Relaxed structures: P-6m2 MoP(0001) on Fm-3m BaO(100)

5 cells of MoP(0001) on 3 of BaO(100), with [10-10] along [001]; the film is strained by +2.5% and −1.4% in the plane and −0.2% along its normal. The learned potential PET-MAD placed the film on the substrate, for up to three pairs of terminations. DFT then relaxed up to 6 Å on each side of the interface, with the rest of the substrate held and the rest of the film rigid, and the same atoms of each slab alone.

The interface (21 Ba, 20 Mo, 21 O and 20 P atoms), relaxed in r2SCAN+rVV10:
82
Lattice="3.9007 3.9007 0 -7.8013 3.9007 0 0 0 43.2" pbc="T T F"
Ba -3.901 3.9 6.583
Ba 0 3.9 6.583
Ba 3.9 3.9 6.583
O -1.955 1.942 6.721
O -5.856 5.843 6.721
O -1.955 5.843 6.721
O -0.007 0.004 9.254
Ba -1.947 1.954 9.312
Ba 1.953 1.954 9.312
O -3.908 3.905 9.254
O -0.007 3.905 9.254
Ba -1.947 5.855 9.312
Ba 0 0 12.093
O -1.95 1.95 12.093
O 1.95 1.95 12.093
Ba -3.901 3.901 12.093
Ba 0 3.901 12.093
O -1.95 5.851 12.093
O 0 0 14.851
Ba -1.95 1.95 14.851
Ba 1.95 1.95 14.851
O -3.901 3.901 14.851
O 0 3.901 14.851
Ba -1.95 5.851 14.851
Ba 0 0 17.609
O -1.95 1.95 17.609
O 1.95 1.95 17.609
Ba -3.901 3.901 17.609
Ba 0 3.901 17.609
O -1.95 5.851 17.609
Ba 1.947 1.95 20.346
O -3.934 3.924 20.286
O 0.028 3.863 20.297
Ba -1.951 1.945 20.382
Ba -1.951 5.847 20.377
O -3.9 7.799 20.459
Ba -3.888 3.879 23.001
Ba -0.031 3.917 23.027
Ba 0.01 0.01 23.177
O -2.025 2.021 23.195
O -1.883 5.781 23.197
O -5.84 5.848 23.643
Mo -2.153 2.143 25.351
Mo -1.751 5.663 25.352
Mo 1.012 2.84 25.564
Mo -4.917 4.866 25.587
Mo -7.759 3.902 25.776
P -4.086 2.864 26.741
P -1.008 3.689 26.719
P 2.025 4.421 27.031
P -3.356 5.898 27.051
P -6.482 5.196 27.244
Mo -2.368 2.352 28.569
Mo 0.714 3.15 28.647
Mo -1.519 5.407 28.569
Mo -4.629 4.588 28.653
Mo -3.924 7.757 28.689
P -4.142 2.809 30.185
P -1.063 3.63 30.182
P 2.067 4.433 30.192
P -6.479 5.199 30.198
P -3.344 5.943 30.196
Mo -2.347 2.306 31.783
Mo 0.773 3.086 31.783
Mo -4.688 4.646 31.783
Mo -1.567 5.426 31.783
Mo -3.908 7.767 31.783
P -4.159 2.837 33.373
P -1.038 3.617 33.373
P 2.082 4.397 33.373
P -6.499 5.178 33.373
P -3.379 5.958 33.373
Mo -2.348 2.305 34.957
Mo 0.773 3.085 34.957
Mo -4.688 4.645 34.957
Mo -1.568 5.425 34.957
Mo -3.908 7.766 34.957
P -4.154 2.837 36.536
P -1.034 3.617 36.536
P 2.087 4.397 36.536
P -6.495 5.178 36.536
P -3.374 5.958 36.536

The strained slab of P-6m2 MoP(0001) alone (20 Mo and 20 P atoms), relaxed in r2SCAN+rVV10:
40
Lattice="3.9007 3.9007 0 -7.8013 3.9007 0 0 0 25.6" pbc="T T F"
Mo -2.353 2.301 7.34
Mo 0.768 3.081 7.34
Mo -4.693 4.641 7.34
Mo -1.573 5.421 7.34
Mo -3.913 7.762 7.34
P -4.147 2.846 8.728
P -1.026 3.626 8.728
P 2.094 4.406 8.728
P -6.487 5.186 8.728
P -3.367 5.967 8.728
Mo -2.346 2.309 10.396
Mo 0.775 3.09 10.396
Mo -4.686 4.65 10.396
Mo -1.566 5.43 10.396
Mo -3.906 7.77 10.396
P -4.149 2.846 11.957
P -1.028 3.627 11.957
P 2.092 4.407 11.957
P -6.489 5.187 11.958
P -3.369 5.967 11.957
Mo -2.345 2.309 13.554
Mo 0.776 3.089 13.554
Mo -4.685 4.649 13.554
Mo -1.564 5.429 13.554
Mo -3.905 7.77 13.554
P -4.156 2.84 15.144
P -1.035 3.62 15.144
P 2.085 4.4 15.144
P -6.496 5.18 15.144
P -3.376 5.96 15.144
Mo -2.345 2.308 16.727
Mo 0.776 3.088 16.727
Mo -4.685 4.648 16.727
Mo -1.565 5.428 16.727
Mo -3.905 7.769 16.727
P -4.151 2.84 18.306
P -1.031 3.62 18.306
P 2.09 4.4 18.306
P -6.492 5.18 18.306
P -3.371 5.96 18.306

The interface (21 Ba, 20 Mo, 21 O and 20 P atoms), relaxed in r2SCAN+rVV10:
82
Lattice="3.9007 3.9007 0 -7.8013 3.9007 0 0 0 44.8" pbc="T T F"
Ba -3.901 3.9 7.058
Ba 0 3.9 7.058
Ba 3.9 3.9 7.058
O -1.955 1.942 7.196
O -5.856 5.843 7.196
O -1.955 5.843 7.196
O -0.007 0.004 9.73
O -3.908 3.905 9.73
O -0.007 3.905 9.73
Ba -1.947 1.954 9.788
Ba 1.953 1.954 9.788
Ba -1.947 5.855 9.788
Ba 0 0 12.568
O -1.95 1.95 12.568
O 1.95 1.95 12.568
Ba -3.901 3.901 12.568
Ba 0 3.901 12.568
O -1.95 5.851 12.568
O 0 0 15.326
Ba -1.95 1.95 15.326
Ba 1.95 1.95 15.326
O -3.901 3.901 15.326
O 0 3.901 15.326
Ba -1.95 5.851 15.326
Ba 0 0 18.084
O -1.95 1.95 18.084
O 1.95 1.95 18.084
Ba -3.901 3.901 18.084
Ba 0 3.901 18.084
O -1.95 5.851 18.084
O -0.002 0.001 20.877
Ba -1.952 1.947 20.876
Ba 1.949 1.951 20.874
O -3.893 3.907 20.88
O -0.002 3.897 20.879
Ba -1.943 5.857 20.869
O -1.95 1.943 23.409
O 1.945 1.957 23.404
O -1.933 5.87 23.39
Ba -3.878 3.922 23.688
Ba -0.017 3.878 23.708
Ba 3.89 3.892 23.701
P 0.548 1.483 26.693
P -4.982 2.988 26.694
P -1.846 3.816 26.679
P 1.33 4.612 26.7
P -4.152 6.1 26.679
Mo -0.021 3.273 28.245
Mo 3.114 4.038 28.245
Mo -3.144 2.489 28.258
Mo -5.478 4.82 28.264
Mo -2.364 5.6 28.279
P 0.51 1.461 29.862
P -4.948 3.016 29.882
P -1.824 3.793 29.874
P 1.297 4.576 29.859
P -4.172 6.14 29.877
Mo -3.138 2.479 31.442
Mo -0.018 3.263 31.44
Mo 3.099 4.047 31.44
Mo -5.486 4.825 31.443
Mo -2.363 5.602 31.446
P 0.514 1.459 33.035
P -4.947 3.02 33.035
P -1.826 3.8 33.035
P 1.294 4.58 33.035
P -4.167 6.14 33.035
Mo -3.138 2.489 34.608
Mo -0.017 3.269 34.608
Mo 3.103 4.049 34.608
Mo -5.478 4.829 34.608
Mo -2.358 5.609 34.608
P 0.517 1.464 36.272
P -4.944 3.024 36.272
P -1.823 3.804 36.272
P 1.297 4.584 36.272
P -4.163 6.145 36.272
Mo -3.147 2.478 37.691
Mo -0.027 3.258 37.691
Mo 3.094 4.038 37.691
Mo -5.488 4.819 37.691
Mo -2.367 5.599 37.691

The strained slab of P-6m2 MoP(0001) alone (20 Mo and 20 P atoms), relaxed in r2SCAN+rVV10:
40
Lattice="3.9007 3.9007 0 -7.8013 3.9007 0 0 0 25.6" pbc="T T F"
P 0.513 1.446 7.302
P -4.948 3.006 7.302
P -1.828 3.787 7.302
P 1.293 4.567 7.302
P -4.168 6.127 7.302
Mo -3.146 2.473 8.863
Mo -0.026 3.253 8.863
Mo 3.095 4.033 8.863
Mo -5.487 4.813 8.863
Mo -2.366 5.593 8.863
P 0.506 1.446 10.486
P -4.955 3.007 10.486
P -1.835 3.787 10.486
P 1.286 4.567 10.486
P -4.175 6.127 10.486
Mo -3.149 2.472 12.054
Mo -0.029 3.252 12.054
Mo 3.092 4.033 12.054
Mo -5.49 4.813 12.054
Mo -2.369 5.593 12.054
P 0.506 1.449 13.649
P -4.955 3.009 13.649
P -1.834 3.789 13.649
P 1.286 4.569 13.649
P -4.175 6.13 13.649
Mo -3.146 2.479 15.223
Mo -0.026 3.259 15.223
Mo 3.095 4.039 15.223
Mo -5.486 4.819 15.223
Mo -2.366 5.599 15.223
P 0.509 1.454 16.886
P -4.952 3.014 16.886
P -1.831 3.794 16.886
P 1.29 4.574 16.886
P -4.171 6.134 16.886
Mo -3.155 2.468 18.306
Mo -0.035 3.248 18.306
Mo 3.086 4.028 18.306
Mo -5.496 4.808 18.306
Mo -2.375 5.588 18.306
